Relaxed structures from a DFT study of Mo(CO)4 adsorbed on Si-terminated hexagonal MoSi2(10-11)

They can include metastable forms and reference structures, such as a clean host or a free molecule. Learned potentials proposed many of the starting structures, and made any amorphous part.

A slab (C4Mo19O4Si42), relaxed in rev-vdW-DF2 with the first 27 atoms held:
69
Lattice="10.3614 0 0 -1.1248 10.3002 0 0 0 22.5" pbc="T T F"
Si 4.466 0.665 6
Si 9.451 2.389 6.018
Si 7.545 4.098 6
Si 2.169 5.822 6.018
Si 0.262 7.532 6
Si 5.248 9.255 6.018
Si 1.502 1.751 6.596
Si 4.58 5.184 6.596
Si 7.659 8.617 6.596
Si 7.383 1.099 7.139
Mo 5.476 2.832 7.148
Si 0.1 4.532 7.139
Mo 8.555 6.265 7.148
Si 3.179 7.965 7.139
Mo 1.273 9.699 7.148
Mo 9.818 0.487 7.717
Mo 2.536 3.92 7.717
Mo 5.614 7.354 7.717
Si 3.408 1.566 8.296
Mo 8.417 3.292 8.287
Si 6.487 4.999 8.296
Mo 1.134 6.726 8.287
Si -0.796 8.433 8.296
Mo 4.213 10.159 8.287
Si 0.491 2.657 8.839
Si 3.57 6.09 8.839
Si 6.649 9.524 8.839
Si 1.392 0.369 9.367
Si 6.362 2.077 9.405
Si 4.463 3.804 9.358
Si 9.422 5.571 9.43
Si 7.535 7.241 9.398
Si 2.165 8.972 9.419
Si 8.76 1.505 10.128
Si 1.426 4.911 10.056
Si 4.586 8.323 10.072
Mo 2.325 2.562 10.508
Mo 5.438 5.953 10.523
Mo 8.509 9.446 10.477
Si 4.269 0.818 10.567
Si 7.295 4.226 10.581
Si 0.082 7.719 10.588
Mo 2.52 7.065 11.117
Mo 6.719 0.137 11.157
Mo 9.723 3.708 11.226
Mo 5.205 3.003 11.589
Mo 8.437 6.518 11.632
Mo 1.058 9.917 11.602
Si 3.25 4.69 11.781
Si 0.332 1.287 11.875
Si 6.501 8.1 11.864
Si 3.455 9.3 12.231
Si 7.484 2.245 12.33
Si 0.553 5.925 12.266
Si 3.27 1.691 12.822
Si 4.525 7.007 12.8
Si 9.362 8.64 12.839
Si 8.732 0.01 12.863
Si 1.463 3.425 12.954
C 8.662 4.207 13.009
Si 5.344 4.853 13.105
O 7.97 5.192 13.371
Mo 9.466 2.426 13.954
C 0.389 1.302 15.085
C 7.932 1.888 15.128
C 9.805 3.916 15.277
O 1.108 0.707 15.756
O 7.043 1.592 15.806
O -0.404 4.773 16.032

A slab (C4Mo19O4Si42), relaxed in rev-vdW-DF2 with the first 27 atoms held:
69
Lattice="10.3614 0 0 -1.1248 10.3002 0 0 0 22.5" pbc="T T F"
Si 4.466 0.665 6
Si 9.451 2.389 6.018
Si 7.545 4.098 6
Si 2.169 5.822 6.018
Si 0.262 7.532 6
Si 5.248 9.255 6.018
Si 1.502 1.751 6.596
Si 4.58 5.184 6.596
Si 7.659 8.617 6.596
Si 7.383 1.099 7.139
Mo 5.476 2.832 7.148
Si 0.1 4.532 7.139
Mo 8.555 6.265 7.148
Si 3.179 7.965 7.139
Mo 1.273 9.699 7.148
Mo 9.818 0.487 7.717
Mo 2.536 3.92 7.717
Mo 5.614 7.354 7.717
Si 3.408 1.566 8.296
Mo 8.417 3.292 8.287
Si 6.487 4.999 8.296
Mo 1.134 6.726 8.287
Si -0.796 8.433 8.296
Mo 4.213 10.159 8.287
Si 0.491 2.657 8.839
Si 3.57 6.09 8.839
Si 6.649 9.524 8.839
Si 1.394 0.37 9.368
Si 6.35 2.072 9.407
Si 4.458 3.808 9.352
Si 9.441 5.573 9.427
Si 7.546 7.245 9.387
Si 2.166 8.959 9.43
Si 8.752 1.511 10.142
Si 1.457 4.916 10.085
Si 4.584 8.328 10.082
Mo 2.303 2.556 10.504
Si 7.293 4.214 10.516
Mo 5.461 5.972 10.494
Mo 8.503 9.442 10.486
Si 4.248 0.821 10.569
Si 0.095 7.722 10.586
Mo 6.708 0.159 11.159
Mo 9.721 3.733 11.247
Mo 2.551 7.044 11.181
Mo 5.19 3.015 11.575
Mo 8.423 6.513 11.613
Mo 1.05 9.912 11.609
Si 3.301 4.667 11.823
Si 0.315 1.28 11.876
Si 6.497 8.126 11.854
Si 3.46 9.312 12.233
Si 0.51 5.94 12.266
Si 7.397 2.249 12.406
Si 3.259 1.717 12.83
Si 9.359 8.626 12.846
Si 8.737 0.019 12.876
Si 1.465 3.409 12.945
C 8.478 4.011 12.903
Si 5.84 4.907 12.928
Si 4.657 6.941 12.857
O 7.688 5.066 13.257
Mo 9.412 2.405 13.993
C 0.499 1.478 15.1
C 8.033 1.683 15.248
C 9.571 3.965 15.263
O 1.288 0.975 15.77
O 7.222 1.28 15.968
O 9.626 4.864 15.982

A slab (C4Mo19O4Si42), relaxed in rev-vdW-DF2 with the first 27 atoms held:
69
Lattice="10.3614 0 0 -1.1248 10.3002 0 0 0 22.5" pbc="T T F"
Si 4.466 0.665 6
Si 9.451 2.389 6.018
Si 7.545 4.098 6
Si 2.169 5.822 6.018
Si 0.262 7.532 6
Si 5.248 9.255 6.018
Si 1.502 1.751 6.596
Si 4.58 5.184 6.596
Si 7.659 8.617 6.596
Si 7.383 1.099 7.139
Mo 5.476 2.832 7.148
Si 0.1 4.532 7.139
Mo 8.555 6.265 7.148
Si 3.179 7.965 7.139
Mo 1.273 9.699 7.148
Mo 9.818 0.487 7.717
Mo 2.536 3.92 7.717
Mo 5.614 7.354 7.717
Si 3.408 1.566 8.296
Mo 8.417 3.292 8.287
Si 6.487 4.999 8.296
Mo 1.134 6.726 8.287
Si -0.796 8.433 8.296
Mo 4.213 10.159 8.287
Si 0.491 2.657 8.839
Si 3.57 6.09 8.839
Si 6.649 9.524 8.839
Si 1.392 0.369 9.367
Si 6.363 2.078 9.405
Si 4.463 3.804 9.358
Si 9.422 5.572 9.43
Si 7.535 7.241 9.398
Si 2.164 8.972 9.419
Si 8.76 1.505 10.128
Si 1.426 4.911 10.056
Si 4.586 8.323 10.072
Mo 2.325 2.562 10.508
Mo 5.438 5.953 10.523
Mo 8.509 9.447 10.477
Si 4.269 0.818 10.568
Si 7.295 4.226 10.581
Si 0.082 7.719 10.588
Mo 2.52 7.065 11.116
Mo 6.719 0.137 11.156
Mo 9.723 3.709 11.226
Mo 5.205 3.003 11.59
Mo 8.437 6.519 11.632
Mo 1.058 9.918 11.602
Si 3.25 4.69 11.781
Si 0.332 1.287 11.876
Si 6.501 8.1 11.864
Si 3.454 9.3 12.231
Si 7.484 2.244 12.329
Si 0.553 5.925 12.266
Si 3.27 1.69 12.822
Si 4.525 7.007 12.8
Si 9.361 8.641 12.839
Si 8.73 0.011 12.864
Si 1.463 3.423 12.954
C 8.663 4.211 13.009
Si 5.342 4.852 13.106
O 7.971 5.195 13.372
Mo 9.465 2.428 13.953
C 0.368 1.288 15.091
C 7.924 1.915 15.128
C 9.828 3.92 15.269
O 1.075 0.682 15.766
O 7.032 1.634 15.807
O -0.367 4.777 16.02

A slab (C4Mo19O4Si42), relaxed in rev-vdW-DF2 with the first 27 atoms held:
69
Lattice="10.3614 0 0 -1.1248 10.3002 0 0 0 22.5" pbc="T T F"
Si 4.466 0.665 6
Si 9.451 2.389 6.018
Si 7.545 4.098 6
Si 2.169 5.822 6.018
Si 0.262 7.532 6
Si 5.248 9.255 6.018
Si 1.502 1.751 6.596
Si 4.58 5.184 6.596
Si 7.659 8.617 6.596
Si 7.383 1.099 7.139
Mo 5.476 2.832 7.148
Si 0.1 4.532 7.139
Mo 8.555 6.265 7.148
Si 3.179 7.965 7.139
Mo 1.273 9.699 7.148
Mo 9.818 0.487 7.717
Mo 2.536 3.92 7.717
Mo 5.614 7.354 7.717
Si 3.408 1.566 8.296
Mo 8.417 3.292 8.287
Si 6.487 4.999 8.296
Mo 1.134 6.726 8.287
Si -0.796 8.433 8.296
Mo 4.213 10.159 8.287
Si 0.491 2.657 8.839
Si 3.57 6.09 8.839
Si 6.649 9.524 8.839
Si 1.403 0.363 9.356
Si 6.354 2.091 9.431
Si 4.463 3.799 9.354
Si 9.424 5.537 9.437
Si 7.547 7.236 9.381
Si 2.169 8.984 9.416
Si 8.755 1.491 10.13
Si 1.474 4.921 10.099
Si 4.572 8.345 10.059
Mo 2.329 2.564 10.493
Mo 5.419 5.981 10.47
Mo 8.505 9.425 10.477
Si 4.279 0.846 10.59
Si 7.345 4.232 10.611
Si 0.056 7.717 10.584
Mo 2.513 7.088 11.126
Mo 6.744 0.163 11.225
Mo 9.801 3.642 11.188
Mo 5.218 3.07 11.586
Mo 8.343 6.482 11.644
Mo 1.074 9.904 11.603
Si 0.393 1.268 11.776
Si 3.404 4.768 11.8
Si 6.417 8.054 11.796
Si 0.46 5.959 12.242
Si 3.49 9.271 12.222
Si 7.387 2.32 12.401
Si 6.253 5.171 12.803
Si 9.357 8.606 12.836
Si 3.262 1.673 12.86
Si 1.722 3.489 12.926
Si 4.525 6.877 12.86
Si 7.56 10.152 12.889
C 9.038 2.71 13.101
O 9.721 1.361 13.265
Mo -0.418 4.461 13.988
C 0.327 6.038 15.035
C 8.29 4.567 15.178
C 0.422 3.325 15.394
O 0.763 6.908 15.66
O 7.425 4.56 15.941
O 0.904 2.674 16.219

A slab (C4Mo19O4Si42), relaxed in rev-vdW-DF2 with the first 27 atoms held:
69
Lattice="10.3614 0 0 -1.1248 10.3002 0 0 0 22.5" pbc="T T F"
Si 4.466 0.665 6
Si 9.451 2.389 6.018
Si 7.545 4.098 6
Si 2.169 5.822 6.018
Si 0.262 7.532 6
Si 5.248 9.255 6.018
Si 1.502 1.751 6.596
Si 4.58 5.184 6.596
Si 7.659 8.617 6.596
Si 7.383 1.099 7.139
Mo 5.476 2.832 7.148
Si 0.1 4.532 7.139
Mo 8.555 6.265 7.148
Si 3.179 7.965 7.139
Mo 1.273 9.699 7.148
Mo 9.818 0.487 7.717
Mo 2.536 3.92 7.717
Mo 5.614 7.354 7.717
Si 3.408 1.566 8.296
Mo 8.417 3.292 8.287
Si 6.487 4.999 8.296
Mo 1.134 6.726 8.287
Si -0.796 8.433 8.296
Mo 4.213 10.159 8.287
Si 0.491 2.657 8.839
Si 3.57 6.09 8.839
Si 6.649 9.524 8.839
Si 1.396 0.368 9.367
Si 6.364 2.102 9.429
Si 4.469 3.8 9.372
Si 9.436 5.542 9.426
Si 7.547 7.239 9.378
Si 2.162 8.965 9.425
Si 8.759 1.483 10.102
Si 1.48 4.91 10.073
Si 4.567 8.34 10.071
Mo 2.334 2.546 10.498
Mo 5.429 5.983 10.458
Mo 8.504 9.442 10.485
Si 4.289 0.824 10.572
Si 7.351 4.245 10.618
Si 0.075 7.706 10.586
Mo 9.791 3.625 11.149
Mo 6.713 0.162 11.171
Mo 2.51 7.049 11.161
Mo 5.266 3.049 11.614
Mo 8.343 6.479 11.616
Mo 1.068 9.904 11.604
Si 0.34 1.271 11.838
Si 3.413 4.705 11.828
Si 6.452 8.104 11.824
Si 0.413 5.858 12.228
Si 3.471 9.263 12.229
Si 7.623 2.335 12.315
Si 3.316 1.695 12.781
Si 1.415 3.502 12.791
Si 6.253 5.17 12.798
Si 4.542 6.874 12.822
Si 9.359 8.578 12.817
Si 7.566 10.257 12.842
Mo 9.639 2.392 14.105
C 8.942 4.282 14.552
C 0.13 0.754 14.977
O 8.655 5.234 15.136
C 8.094 1.903 15.287
C 0.615 3.142 15.418
O -0.516 10.282 15.685
O 7.209 1.624 15.972
O 1.325 3.555 16.229
